Relaxed structures: P3m1 CuScS2(11-20) on P4/nmm Bi2OS2(001)

2 cells of CuScS2(11-20) on 5 of Bi2OS2(001), with [1-10-1] along [120]; the film is strained by +4.4% and −3.2% in the plane and −0.2% along its normal. The learned potential PET-MAD placed the film on the substrate, for up to three pairs of terminations. DFT then relaxed up to 6 Å on each side of the interface, with the rest of the substrate held and the rest of the film rigid, and the same atoms of each slab alone.

The interface (40 Bi, 24 Cu, 20 O, 88 S and 24 Sc atoms), relaxed in r2SCAN+rVV10:
196
Lattice="3.9508 7.9017 0 -7.9017 3.9508 0 0 0 61.44" pbc="T T F"
S -3.947 1.98 6.76
S 0.004 1.979 6.76
S -3.947 5.93 6.76
S 0.004 5.93 6.76
S -3.947 9.881 6.76
Bi -5.934 3.952 7.103
Bi -1.984 3.952 7.103
Bi 1.967 3.952 7.103
Bi -1.984 7.903 7.103
Bi 1.967 7.903 7.103
S -5.926 3.952 9.589
S -1.975 3.952 9.589
S 1.976 3.952 9.589
S -1.975 7.903 9.589
S 1.976 7.903 9.589
Bi -3.951 1.975 10.923
Bi 0 1.975 10.923
Bi -3.951 5.926 10.923
Bi 0 5.926 10.923
Bi -3.951 9.877 10.923
O 0 0 12.178
O -1.975 1.975 12.178
O -3.951 3.951 12.178
O 0 3.951 12.178
O -5.926 5.926 12.178
O -1.975 5.926 12.178
O 1.975 5.926 12.178
O -3.951 7.902 12.178
O 0 7.902 12.178
O -1.975 9.877 12.178
Bi -5.926 3.951 13.433
Bi -1.975 3.951 13.433
Bi 1.975 3.951 13.433
Bi -1.975 7.902 13.433
Bi 1.975 7.902 13.433
S -3.951 1.975 14.784
S 0 1.975 14.784
S -3.951 5.926 14.784
S 0 5.926 14.784
S -3.951 9.877 14.784
Bi -3.951 1.975 17.288
Bi 0 1.975 17.288
Bi -3.951 5.926 17.288
Bi 0 5.926 17.288
Bi -3.951 9.877 17.288
S -5.926 3.951 17.649
S -1.975 3.951 17.649
S 1.975 3.951 17.649
S -1.975 7.902 17.649
S 1.975 7.902 17.649
S -3.951 1.975 20.627
S 0 1.975 20.627
S -3.951 5.926 20.627
S 0 5.926 20.627
S -3.951 9.877 20.627
Bi -5.926 3.951 20.988
Bi -1.975 3.951 20.988
Bi 1.975 3.951 20.988
Bi -1.975 7.902 20.988
Bi 1.975 7.902 20.988
S -5.926 3.951 23.492
S -1.975 3.951 23.492
S 1.975 3.951 23.492
S -1.975 7.902 23.492
S 1.975 7.902 23.492
Bi -3.951 1.975 24.843
Bi 0 1.975 24.843
Bi -3.951 5.926 24.843
Bi 0 5.926 24.843
Bi -3.951 9.877 24.843
O 0 0 26.098
O -1.975 1.975 26.098
O -3.951 3.951 26.098
O 0 3.951 26.098
O -5.926 5.926 26.098
O -1.975 5.926 26.098
O 1.975 5.926 26.098
O -3.951 7.902 26.098
O 0 7.902 26.098
O -1.975 9.877 26.098
Bi -5.926 3.951 27.353
Bi -1.975 3.951 27.353
Bi 1.975 3.951 27.353
Bi -1.975 7.902 27.353
Bi 1.975 7.902 27.353
S 0.101 5.941 28.693
S -4.007 5.969 28.651
S 0.054 9.832 28.653
S -4.05 9.853 28.714
S -0.002 1.973 28.766
S -5.927 3.926 30.897
S -1.972 3.971 30.86
S -1.965 7.89 30.943
Bi -4.023 2.041 31.113
Bi -3.922 5.85 31.11
Bi -0.052 5.944 31.192
Bi -3.902 9.838 31.225
Bi -0.041 1.993 31.302
S -5.889 7.853 31.847
S 1.956 7.939 31.845
S -1.487 2.914 34.119
S -6.363 4.995 34.145
S -0.491 6.79 34.173
S -3.425 9.001 34.176
Sc -5.081 7.161 34.315
Sc 1.139 8.719 34.308
Cu -1.712 5.003 34.812
Cu -3.567 11.117 34.785
Cu -5.178 4.152 35.928
Sc -1.959 7.955 35.927
S -0.379 9.932 35.942
Sc -0.006 2.032 35.961
S -3.496 5.833 35.959
Cu 0.737 6.214 35.988
S 1.48 4.088 36.12
S 2.535 7.702 36.069
Cu -2.182 5.204 37.803
S -1.421 3.057 37.878
S -6.38 4.819 37.873
S -0.481 6.799 37.895
Sc -4.904 6.971 37.926
S -3.368 8.96 37.877
Sc 0.983 8.971 37.899
Cu -4.072 11.103 37.932
Sc 0.012 2.048 39.725
S 1.545 4.045 39.724
Cu -5.124 4.226 39.726
S -3.422 5.802 39.726
Cu 0.802 6.201 39.726
S 2.504 7.777 39.726
Sc -1.963 7.975 39.725
S -0.431 9.971 39.724
S -1.419 3.057 41.583
S -6.385 4.814 41.585
Cu -2.161 5.214 41.585
S -0.459 6.789 41.585
Sc -4.926 6.987 41.584
S -3.394 8.984 41.583
Sc 1 8.962 41.584
Cu -4.136 11.14 41.585
Sc 0.012 2.048 43.443
S 1.545 4.045 43.441
Cu -5.124 4.226 43.444
S -3.422 5.802 43.444
Cu 0.802 6.201 43.444
S 2.504 7.777 43.444
Sc -1.963 7.975 43.443
S -0.431 9.971 43.441
S -1.419 3.057 45.3
S -6.385 4.814 45.302
Cu -2.161 5.214 45.302
S -0.459 6.789 45.302
Sc -4.926 6.987 45.302
S -3.394 8.984 45.3
Sc 1 8.962 45.302
Cu -4.136 11.14 45.302
Sc 0.012 2.048 47.161
S 1.545 4.045 47.159
Cu -5.124 4.226 47.161
S -3.422 5.802 47.161
Cu 0.802 6.201 47.161
S 2.504 7.777 47.161
Sc -1.963 7.975 47.161
S -0.431 9.971 47.159
S -1.419 3.057 49.018
S -6.385 4.814 49.02
Cu -2.161 5.214 49.02
S -0.459 6.789 49.02
Sc -4.926 6.987 49.02
S -3.394 8.984 49.018
Sc 1 8.962 49.02
Cu -4.136 11.14 49.02
Sc 0.008 2.046 50.812
Sc -1.968 7.973 50.812
S 1.561 4.022 50.876
Cu -5.09 4.193 50.861
S -3.435 5.819 50.863
Cu 0.836 6.168 50.861
S 2.492 7.794 50.863
S -0.414 9.948 50.876
S -1.464 3.091 52.66
S -6.368 4.784 52.736
S -0.442 6.759 52.736
S -3.439 9.017 52.66
Cu -2.246 5.238 52.816
Cu -4.221 11.164 52.816
Sc -4.96 6.997 52.891
Sc 0.966 8.973 52.891
Cu -4.566 4.101 54.02
Cu 1.361 6.076 54.02
Sc -0.005 2.036 54.288
Sc -1.981 7.962 54.288
S 1.436 3.953 54.69
S -3.404 5.944 54.661
S 2.523 7.92 54.661
S -0.54 9.88 54.69

The strained slab of P3m1 CuScS2(11-20) alone (24 Cu, 48 S and 24 Sc atoms), relaxed in r2SCAN+rVV10:
96
Lattice="3.9508 7.9017 0 -7.9017 3.9508 0 0 0 34.56" pbc="T T F"
S -1.531 2.973 6.987
S -6.364 4.952 6.989
S -0.438 6.928 6.989
S -3.506 8.899 6.987
Sc -4.932 6.952 7.366
Sc 0.994 8.928 7.366
Cu -1.584 5.105 7.627
Cu -3.56 11.03 7.627
Sc -0.02 2.055 8.782
Cu -5.195 4.242 8.82
Cu 0.73 6.218 8.821
Sc -1.995 7.981 8.781
S -3.396 5.768 8.921
S 2.529 7.743 8.921
S 1.516 4.073 8.985
S -0.459 9.999 8.986
S -1.396 3.034 10.779
S -6.387 4.824 10.781
Cu -2.122 5.181 10.798
S -0.461 6.8 10.781
Sc -4.914 6.971 10.846
Sc 1.012 8.946 10.847
S -3.372 8.961 10.779
Cu -4.098 11.108 10.797
Sc 0.019 2.043 12.633
S 1.551 4.04 12.631
Cu -5.118 4.221 12.633
S -3.416 5.796 12.633
Cu 0.809 6.196 12.633
S 2.511 7.772 12.633
Sc -1.957 7.969 12.633
S -0.424 9.966 12.631
S -1.412 3.052 14.49
S -6.379 4.809 14.492
Cu -2.154 5.208 14.492
S -0.453 6.784 14.492
Sc -4.92 6.982 14.492
S -3.388 8.978 14.49
Sc 1.007 8.957 14.492
Cu -4.13 11.135 14.492
S 1.551 4.04 16.349
S -0.424 9.966 16.349
Sc 0.019 2.043 16.351
Cu -5.118 4.221 16.351
S -3.416 5.796 16.351
Cu 0.809 6.196 16.351
S 2.511 7.772 16.351
Sc -1.957 7.969 16.351
S -1.412 3.052 18.208
S -6.379 4.809 18.21
Cu -2.154 5.208 18.21
S -0.453 6.784 18.21
Sc -4.92 6.982 18.209
S -3.388 8.978 18.208
Sc 1.007 8.957 18.209
Cu -4.13 11.135 18.21
Sc 0.019 2.043 20.068
S 1.551 4.04 20.067
Cu -5.118 4.221 20.069
S -3.416 5.796 20.069
Cu 0.809 6.196 20.069
S 2.511 7.772 20.069
Sc -1.957 7.969 20.068
S -0.424 9.966 20.067
S -1.412 3.052 21.926
S -6.379 4.809 21.928
Cu -2.154 5.208 21.928
S -0.453 6.784 21.928
Sc -4.92 6.982 21.927
S -3.388 8.978 21.926
Sc 1.007 8.957 21.927
Cu -4.13 11.135 21.928
Sc 0.014 2.041 23.719
Sc -1.961 7.967 23.719
S 1.568 4.016 23.783
Cu -5.084 4.188 23.768
S -3.428 5.813 23.771
Cu 0.843 6.163 23.768
S 2.498 7.789 23.771
S -0.408 9.943 23.783
S -1.457 3.086 25.567
S -6.362 4.779 25.644
S -0.436 6.754 25.644
S -3.433 9.012 25.567
Cu -2.239 5.233 25.723
Cu -4.215 11.159 25.723
Sc -4.954 6.992 25.798
Sc 0.973 8.967 25.798
Cu -4.559 4.096 26.928
Cu 1.367 6.071 26.928
Sc 0.001 2.03 27.196
Sc -1.974 7.957 27.196
S 1.442 3.948 27.598
S -3.397 5.939 27.568
S 2.529 7.915 27.568
S -0.533 9.874 27.598
